Relaxed structures: amorphous Hf38Te62 oxide

A learned potential made each cell by melting and quenching, and DFT then relaxed it at 0 K.

A cell of the glass, with its volume free (Hf13O68Te21), relaxed in r2SCAN+rVV10:
102
Lattice="11.6118 0 0 0 11.6118 0 0 0 11.6118" pbc="T T T"
Te 7.197 8.614 0.04
Hf 2.406 5.353 0.318
O 2.788 9.425 0.321
O 9.984 4.165 0.368
O 3.021 3.386 0.462
O 0.08 9.251 0.619
O 5.338 4.857 0.757
O 2.097 0.506 0.877
O 4.81 1.374 0.9
O 0.573 2.44 0.868
Te 3.828 11.366 0.896
O 7.75 1.734 1.086
O 3.358 6.984 1.16
O 5.897 7.752 1.347
O 0.731 5.381 1.376
O 7.545 10.028 1.38
Hf 11.29 7.356 1.505
Te 11.523 0.674 1.591
Hf 4.683 3.119 1.811
O 10.231 2.001 2.123
Hf 11.025 4.004 2.121
Hf 4.918 6.32 2.371
O 9.743 8.584 2.378
O 3.439 4.845 2.518
O 10.368 5.879 2.68
Te 8.317 5.725 2.809
Hf 8.322 1.871 3.028
O 6.354 2.668 3
O 8.926 3.903 3.008
O 1 7.687 2.986
Te 8.389 9.634 3.129
O 9.004 11.41 3.121
O 0.552 0.565 3.325
O 6.433 5.483 3.284
Te 2.533 8.809 3.272
O 3.84 2.517 3.564
O 0.744 3.371 3.659
O 4.07 7.634 3.701
O 3.474 10.747 3.827
Hf 2.682 4.14 4.278
O 8.675 6.251 4.591
O 9.895 1.912 4.652
O 7.428 1.377 4.918
Hf 5.607 2.556 4.907
Hf 0.424 1.777 4.991
O 1.935 5.857 4.958
O 2.137 8.693 5.147
O 4.504 4.276 5.236
O 9.37 9.334 5.247
O 7.216 4.141 5.387
O 1.771 0.472 5.668
O 6.509 7.153 5.736
Te 3.381 11.173 5.697
O 4.584 1.024 5.757
Te 4.975 8.228 5.795
Te 0.899 7.106 5.889
O 1.776 3.147 5.985
Te 9.012 0.949 6.067
Te 8.871 4.998 6.107
O 4.109 6.605 6.267
Hf 5.822 5.266 6.533
O 11.025 1.509 6.824
O 9.749 6.885 6.759
Te 8.776 8.496 6.802
O 0.189 5.315 6.954
O 5.755 3.091 7.124
O 8.59 2.288 7.31
O 7.707 5.455 7.489
O 1.798 7.441 7.499
Te 1.267 3.974 7.664
O 4.809 8.512 7.671
O 2.854 4.859 7.949
O 10.079 9.303 7.972
O 3.235 11.407 8.065
Hf 3.566 6.866 8.345
O 5.276 5.617 8.42
Te 4.712 2.363 8.483
O 9.527 0.262 8.643
O 5.732 0.758 8.696
Te 10.195 2.122 8.77
Te 4.62 10.705 9.05
O 3.237 8.498 9.633
Te 9.858 10.297 9.722
O 8.07 9.767 9.842
O 0.033 1.49 9.949
O 5.541 3.24 9.911
O 8.731 2.36 10.145
O 1.251 4.2 10.447
Hf 5.83 5.239 10.38
O 3.724 6.062 10.393
O 5.998 7.294 10.418
Te 9.653 5.312 10.577
O 3.791 11.563 10.575
O 7.798 5.261 10.735
Te 1.299 8.998 10.798
Te 1.7 2.386 10.888
Te 7.81 0.947 11.046
O 1.17 7.155 11.243
Hf 4.274 7.984 11.301
O 5.629 9.65 11.26
O 9.416 11.58 11.315
O 9.944 6.892 11.531

A cell of the glass, with its volume free (Hf13O68Te21), relaxed in r2SCAN+rVV10:
102
Lattice="11.802 0 0 0 11.802 0 0 0 11.802" pbc="T T T"
O 4.793 5.18 0.11
O 11.595 4.056 0.215
O 6.428 10.536 0.324
O 3.796 11.234 0.251
Te 5.787 3.314 0.505
Te 5.92 6.788 0.595
O 2.327 8.054 0.769
O 5.377 1.372 0.879
O 0.811 1.028 0.982
O 9.639 1.798 1.013
O 11.351 9.111 1.065
O 11.385 6.438 1.256
O 7.203 5.752 1.47
Hf 3.169 5.076 1.588
O 1.8 3.577 1.67
O 6.963 8.396 1.867
Te 10.999 0.85 1.952
O 4.544 3.511 1.981
Hf 0.08 4.645 2.207
Hf 0.77 7.864 2.193
O 4.678 6.523 2.269
Te 6.378 10.097 2.27
O 8.025 11.041 2.484
Te 7.665 1.6 2.638
O 1.623 6.044 2.616
O 11.337 2.542 2.789
O 9.908 4.641 2.804
O 1.537 9.572 3.082
Hf 8.233 5.587 3.175
O 7.892 3.314 3.585
O 9.265 1.18 3.692
O 8.84 7.405 3.658
O 3.409 4.72 3.821
O 11.548 7.675 3.982
O 6.71 0.852 4.051
Te 3.637 2.827 4.109
O 6.461 5.291 4.296
Hf 4.676 6.399 4.35
O 3.269 7.866 4.288
Te 2.93 9.696 4.345
Hf 10.057 3.157 4.43
O 0.02 4.502 4.405
O 9.795 9.919 4.421
O 6.913 9.886 4.616
Hf 8.276 11.356 4.798
Te 10.019 8.141 4.904
O 5.07 2.922 5.214
O 8.862 4.952 5.183
O 5.895 7.666 5.233
O 11.462 1.975 5.329
O 2.286 3.127 5.561
Te 7.222 4.047 5.689
Te 1.366 4.783 5.688
O 1.785 9.497 5.897
Te 11.672 0.317 6.123
O 8.91 2.604 6.082
O 4.454 9.938 6.067
O 4.203 5.688 6.288
Te 6.127 9.153 6.348
O 9.735 11.789 6.327
O 7.289 11.797 6.537
O 2.22 0.289 6.646
O 0.278 4.174 7.054
O 6.916 5.536 7.152
Te 5.444 0.719 7.349
Te 2.302 10.471 7.543
Hf 8.64 1.277 7.626
O 11.505 1.165 7.85
Te 5.205 5.997 7.857
O 5.273 7.845 7.885
O 0.437 10.521 7.984
O 6.75 1.902 8.105
O 5.512 11.078 8.47
Hf 11.438 3.178 8.685
O 3.924 1.531 8.753
O 9.394 2.796 8.817
O 9.363 0.299 9.305
O 10.901 4.882 9.513
O 1.499 3.128 9.568
Te 3.616 3.165 9.577
Hf 11.342 11.59 9.581
Te 8.538 5.393 10.01
O 0.867 7.308 10.125
O 10.857 9.602 10.079
O 1.471 0.009 10.335
O 2.618 9.369 10.316
O 11.276 1.845 10.418
O 5.478 3.041 10.434
O 6.907 6.21 10.631
Hf 9.168 1.914 10.77
Te 2.607 7.393 10.807
O 9.608 6.574 11.038
O 8.548 3.872 11.134
Hf 11.56 5.897 11.094
Te 5.679 0.215 11.163
O 7.442 1.062 11.156
O 3.183 2.668 11.35
Hf 1.165 2.618 11.629
O 2.052 5.599 11.642
Te 9.968 9.616 11.725
Te 2.102 10.613 11.691
O 10.497 11.45 11.738

A cell of the glass, with its volume free (Hf13O68Te21), relaxed in r2SCAN+rVV10:
102
Lattice="11.4058 0 0 0 11.4058 0 0 0 11.4058" pbc="T T T"
O 8.867 8.093 0.048
O 6.529 8.998 0.077
O 0.099 3.265 0.244
Te 7.215 2.157 0.438
O 7.645 4.332 0.397
O 1.854 9.296 0.351
O 1.205 6.603 0.507
O 7.129 0.129 0.596
O 9.02 2.211 0.942
O 9.684 10.615 0.91
O 0.901 0.476 1.002
O 4.31 1.129 0.993
O 3.674 7.158 1.037
O 4.685 4.644 1.321
O 10.091 5.552 1.361
O 11.08 8.581 1.36
O 6.847 6.705 1.527
Te 1.954 7.924 1.648
O 2.175 2.753 1.669
O 4.642 9.992 1.868
O 6.544 2.637 2.13
Hf 6.691 4.774 2.216
Te 3.82 2.259 2.419
Te 9.537 9.297 2.461
Te 10.58 2.17 2.899
Te 5.881 9.295 3.09
O 8.33 4.722 3.325
O 0.721 6.666 3.329
Te 1.574 11.093 3.27
Hf 10.432 5.847 3.354
O 3.102 0.837 3.53
O 10.905 9.997 3.559
O 5.322 7.614 3.743
Te 3.724 5.8 3.765
O 0.475 1.132 3.939
O 10.818 3.797 3.85
O 5.398 4.724 3.875
O 8.376 10.438 3.923
O 9.24 7.407 3.985
O 9.2 1.866 4.135
O 2.754 4.257 4.226
O 2.872 8.069 4.458
O 5.106 9.952 4.723
Hf 8.703 3.782 5.079
O 1.756 10.526 5.093
Te 6.071 1.101 5.279
O 6.952 2.81 5.438
Te 9.444 10.943 5.394
O 4.597 2.301 5.501
Te 1.391 8.63 5.545
O 9.978 5.492 5.565
O 4.291 6.159 5.58
O 7.355 5.262 5.806
Hf 8.31 7.069 5.79
Hf 4.633 8.215 5.807
Te 2.005 3.276 6.02
Hf 5.393 4.296 6.085
O 7.934 0.441 6.18
O 6.651 8.055 6.202
O 1.025 4.861 6.424
O 9.191 9.263 6.361
O 2.805 8.673 6.792
O 3.462 3.973 6.933
O 9.267 3.284 6.981
O 5.597 0.488 7.101
Te 10.83 5.542 7.387
O 0.272 7.236 7.41
O 0.265 9.944 7.372
O 1.506 2.093 7.607
O 9.249 6.915 7.568
O 10.213 0.914 7.661
O 5.45 5.588 7.752
O 5.896 3.042 7.933
O 5.001 9.009 7.88
Te 6.784 9.765 7.882
O 3.067 11.147 7.978
Te 8.708 1.924 8.142
Hf 0.687 0.394 8.224
Te 4.273 1.49 8.193
Hf 10.262 8.725 8.216
O 8.03 8.732 8.98
Te 2.95 9.428 8.951
Te 5.973 4.566 9.205
O 6.73 10.794 9.569
O 9.195 2.921 9.66
O 9.921 10.349 9.664
O 1.519 10.582 9.699
O 4.812 1.021 9.894
O 4.383 3.947 10.009
O 11.272 8.339 9.964
O 0.075 1.029 10.099
O 10.1 5.581 10.105
O 4.109 9.769 10.354
O 5.163 6.331 10.474
Hf 8.281 10.078 10.795
Te 7.084 7.211 11.148
Hf 0.125 10.24 11.17
Te 1.372 1.952 11.265
Hf 9.675 4.051 11.293
Hf 10.723 6.992 11.342
Te 3.679 5.487 11.363
Hf 5.187 10.955 11.404

A cell of the glass, with its volume free (Hf13O68Te21), relaxed in r2SCAN+rVV10:
102
Lattice="11.5712 0 0 0 11.5712 0 0 0 11.5712" pbc="T T T"
Te 7.775 1.398 0.021
O 0.293 10.283 0.014
O 2.349 0.509 0.326
Te 4.075 1.249 0.292
O 1.754 7.726 0.38
Hf 0.335 0.876 0.475
O 7.106 5.398 0.979
O 4.432 6.534 0.994
Te 5.292 4.819 1.118
Te 8.635 9.047 1.155
O 10.998 7.432 1.258
O 7.389 10.4 1.335
O 4.84 11.553 1.447
O 10.254 0.945 1.597
Hf 0.746 9.114 1.607
O 0.713 2.613 1.662
O 7.095 1.575 1.791
O 3.582 2.336 1.857
Te 2.193 3.751 1.911
O 2.662 9.432 2.136
O 10.055 9.833 2.121
O 9.477 5.457 2.216
Te 5.011 8.542 2.35
O 0.778 11.183 2.444
O 6.806 7.805 2.478
Te 9.867 3.313 2.771
Hf 6.466 0.024 2.921
O 1.291 5.696 2.911
Hf 7.681 6.018 3.004
O 5.628 5.199 3.051
Hf 11.026 6.408 3.241
Te 2.616 11.095 3.196
Hf 10.095 0.014 3.374
O 0.232 8.454 3.552
O 5.371 9.961 3.558
O 2.307 3.389 3.749
O 8.046 3.932 3.668
O 4.355 7.52 3.781
O 8.205 11.271 3.84
O 10.961 4.318 3.901
O 9.162 7.247 3.954
O 9.839 1.927 4.088
O 5.511 1.195 4.32
O 2.223 9.953 4.656
O 2.654 0.959 4.886
Hf 1.509 4.852 4.874
O 7.083 6.437 4.936
O 11.382 11.067 4.92
Hf 5.055 6.082 4.988
O 0.043 6.342 5.262
Te 0.356 9.298 5.287
Te 7.664 3.206 5.439
Te 4.155 1.873 5.455
O 3.283 5.414 5.563
Te 8.457 7.919 5.639
O 9.955 9.156 5.593
O 6.088 4.185 5.811
O 9.039 4.157 6.17
Te 4.741 9.437 6.447
O 0.675 4.08 6.468
O 4.994 7.559 6.522
O 4.427 0.648 6.883
Hf 10.645 5.214 6.917
O 9.245 6.785 6.853
Te 8.866 0.179 7.124
O 3.009 9.426 7.198
O 7.033 11.424 7.186
Te 1.448 0.79 7.546
Te 2.022 6.854 7.692
O 11.234 1.253 7.833
O 0.258 6.443 8.181
O 8.623 1.627 8.321
O 5.204 9.887 8.273
O 2.309 2.224 8.442
O 9.324 10.451 8.402
Hf 5.669 0.548 8.63
O 5.539 2.594 8.629
O 10.456 4.164 8.618
Te 5.623 4.463 8.615
O 2.946 5.523 8.603
O 7.502 4.571 8.745
O 1.495 11.009 8.909
Hf 3.283 9.909 9.218
Hf 10.236 2.399 9.328
O 2.139 8.032 9.252
O 4.049 0.077 9.724
Te 1.608 3.726 9.664
Te 10.697 10.184 9.896
O 10.495 0.418 10.403
O 6.588 0.477 10.406
O 5.677 5.136 10.441
O 0.46 2.34 10.468
Hf 7.959 4.648 10.726
O 4.052 8.763 10.771
O 9.273 3.162 10.914
O 2.974 3.551 10.876
O 9.342 6.103 10.921
Te 3.19 7.1 10.943
O 9.203 9.551 10.93
Te 11.128 6.685 10.989
O 6.806 3.001 11.276
O 0.493 5.126 11.299

A cell of the glass, with its volume free (Hf12O66Te21), relaxed in r2SCAN+rVV10:
99
Lattice="11.5002 0 0 0 11.5002 0 0 0 11.5002" pbc="T T T"
O 9.109 11.436 0.115
Te 4.774 11.047 0.184
Te 4.694 7.674 0.297
Te 2.042 2.071 0.373
O 4.033 2.292 0.583
O 8.171 8.18 0.634
O 8.285 5.347 0.655
Te 9.574 6.921 0.685
O 6.202 0.636 0.79
O 5.779 9.503 0.828
O 8.957 2.426 0.877
Te 0.598 9.641 1.103
O 11.079 4.169 1.198
O 6.428 3.404 1.467
Hf 9.223 0.611 2.017
O 7.868 10.32 2.111
O 10.689 10.412 2.123
O 1.748 11.143 2.129
Te 7.785 4.386 2.275
O 4.449 11.37 2.317
Hf 5.4 1.892 2.417
O 6.674 5.778 2.833
Te 7.169 8.729 2.838
O 10.608 1.833 2.877
O 7.529 1.396 3.016
O 3.262 1.869 3.009
Hf 11.484 3.725 3.201
O 0.312 8.428 3.23
O 1.999 4.361 3.262
O 11.239 5.783 3.332
O 4.749 3.831 3.509
Te 2.955 11.297 3.53
Te 1.289 6.801 3.577
O 4.413 6.971 3.74
O 3.214 9.297 3.711
O 5.898 9.684 3.997
O 8.63 8.688 4.054
O 9.375 11.431 4.113
Hf 10.572 9.754 4.233
Te 3.084 3.249 4.405
O 5.552 1.437 4.473
O 0.918 2.428 4.477
O 10.066 3.64 4.7
Hf 5.643 5.44 4.692
Te 7.283 0.658 4.827
O 7.29 4.185 4.814
Te 4.621 8.46 4.826
Hf 10.756 1.37 4.996
O 6.506 7.363 5.098
O 0.235 11.108 5.079
O 1.103 6.789 5.425
O 3.788 5.073 5.55
O 8.553 1.856 5.651
O 9.177 6.023 5.712
O 10.371 8.469 5.759
Te 8.756 4.113 5.978
Hf 8.235 8.036 6.094
Hf 10.993 6.751 6.686
O 7.866 9.884 6.666
O 11.176 1.996 6.969
O 11.102 4.738 7.049
O 5.947 5.365 6.958
O 2.229 3.307 7.142
O 4.969 2.893 7.186
O 2.498 8.272 7.302
Te 3 10.229 7.258
O 3.487 0.664 7.461
Hf 3.842 4.637 7.499
O 6.335 0.447 7.56
O 6.698 7.933 7.7
O 9.319 7.462 7.794
Te 0.546 3.364 7.927
O 4.662 9.743 7.923
O 2.053 5.573 8.213
O 4.283 6.562 8.329
Hf 6.672 9.983 8.263
Te 4.958 1.471 8.359
O 0.262 7.451 8.487
Te 6.153 6.412 8.645
Te 2.218 7.306 8.912
O 10.978 10.155 8.959
O 2.145 10.334 8.986
Te 0.667 0.035 9.443
Hf 10.051 8.439 9.377
O 4.447 4.04 9.544
O 8.267 9.452 9.577
O 6.118 10.788 10.146
O 2.39 1.254 10.232
O 5.715 7.806 10.19
O 9.675 6.605 10.363
O 11.495 2.129 10.931
O 3.468 6.234 11.059
Te 10.129 3.363 11.292
O 2.242 3.917 11.257
O 0.681 11.054 11.286
Te 4.127 4.382 11.351
O 10.769 8.636 11.427
Hf 7.699 10.168 11.423
O 3.41 8.958 11.453

A cell of the glass, with its volume free (Hf13O68Te21), relaxed in r2SCAN+rVV10:
102
Lattice="11.5092 0 0 0 11.5092 0 0 0 11.5092" pbc="T T T"
O 11.102 0.679 0.049
O 8.775 6.294 0.003
Te 7.479 7.649 0.026
O 11.421 9.579 0.005
Hf 0.278 2.569 0.211
O 2.6 8.054 0.397
O 3.314 10.807 0.723
Hf 1.285 11.014 0.777
Hf 0.336 7.795 0.988
Hf 9.262 4.695 1.141
O 7.572 3.629 1.225
O 1.922 3.846 1.225
O 11.257 5.707 1.182
Te 3.69 2.822 1.367
O 5.854 1.561 1.564
O 9.169 10.664 1.601
O 4.283 6.58 1.656
O 10.849 3.397 1.845
Hf 5.059 11.163 1.778
O 1.039 1.193 2.06
O 1.428 9.388 2.092
O 7.625 7.933 2.171
O 10.358 8.09 2.196
O 1.653 6.668 2.345
O 4.742 9.141 2.254
O 4.577 3.83 2.611
Te 0.772 4.893 2.583
Te 6.748 2.828 2.697
Hf 3.014 8.218 2.672
O 8.862 5.509 2.821
O 6.633 10.596 2.912
O 8.202 1.636 2.998
O 3.924 0.513 3.265
Hf 8.583 11.245 3.336
Hf 9.231 7.328 3.543
Hf 6.27 8.628 3.508
Te 0.311 1.469 3.82
O 10.584 0.078 3.864
O 10.968 5.97 4.087
O 4.462 7.357 4.236
O 8.298 9.263 4.391
O 3.009 9.39 4.488
O 1.583 0.376 4.649
O 7.254 6.916 4.585
O 2.946 2.659 5.048
Te 3.555 0.895 5.067
O 5.575 1.639 5.052
O 1.702 7.424 5.141
O 7.816 0.048 5.332
Te 6.382 5.405 5.334
O 10.471 8.035 5.267
O 7.78 4.165 5.425
O 1.335 4.793 5.467
O 5.883 9.384 5.45
Te 3.501 8.058 5.737
Te 0.157 6.454 5.79
Te 0.084 9.684 5.885
O 10.004 2.179 6.039
Te 7.553 9.911 6.191
O 3.765 5.839 6.379
Te 6.785 1.743 6.485
Te 9.761 3.946 6.512
O 9.99 10.456 6.537
Te 2.644 4.38 6.772
O 6.687 6.109 7.069
O 0.834 11.156 7.219
O 6.455 0.06 7.415
O 0.366 8.542 7.403
O 5.554 2.742 7.56
O 11.402 3.823 7.733
Te 10.753 0.389 7.938
O 8.745 3.994 8.086
O 1.762 5.622 8.202
Te 5.579 6.876 8.546
O 0.54 1.526 9.029
O 3.145 2.842 9.034
O 4.747 10.097 8.984
Te 0.123 5.183 9.113
O 5.059 5.204 9.197
O 2.596 8.474 9.161
O 10.608 10.502 9.232
Te 2.398 1.132 9.313
O 7.182 7.206 9.427
Hf 0.724 8.96 9.415
Hf 5.166 3.185 9.52
Te 8.74 2.404 9.633
Te 6.209 11.081 9.674
O 5.183 1.125 9.964
O 7.13 3.178 10.065
O 1.831 10.539 10.287
O 0.848 4.058 10.381
O 0.345 7.281 10.441
O 8.403 0.738 10.637
O 4.723 7.541 10.568
Hf 3.646 9.459 10.569
O 9.841 3.276 10.938
O 8.567 9.022 10.899
O 2.057 1.497 11.162
Hf 9.647 10.737 11.262
O 4.428 3.728 11.396
O 5.662 10.336 11.406
Te 3.535 6.355 11.506
